Relaxed crystal structures

Nb2MoGe2 (P4/mbm), no spin, relaxed in r2SCAN:
{"group": "P4/mbm", "cell": {"a": 6.714, "c": 3.598}, "sites": [["Mo", "2a", 0, 0, 0], ["Nb", "4h", 0.1665, 0.6665, 0.5], ["Ge", "4g", 0.3647, 0.8647, 0]]}

ZrNi2Ge2 (I4/mmm), relaxed in r2SCAN:
{"group": "I4/mmm", "cell": {"a": 3.838, "c": 9.947}, "sites": [["Zr", "2a", 0, 0, 0], ["Ni", "4d", 0, 0.5, 0.25], ["Ge", "4e", 0, 0, 0.3785]]}

Ti2BeGe2 (P4/mbm), relaxed in r2SCAN:
{"group": "P4/mbm", "cell": {"a": 6.273, "c": 3.763}, "sites": [["Be", "2a", 0, 0, 0], ["Ti", "4h", 0.1686, 0.6686, 0.5], ["Ge", "4g", 0.3598, 0.8598, 0]]}
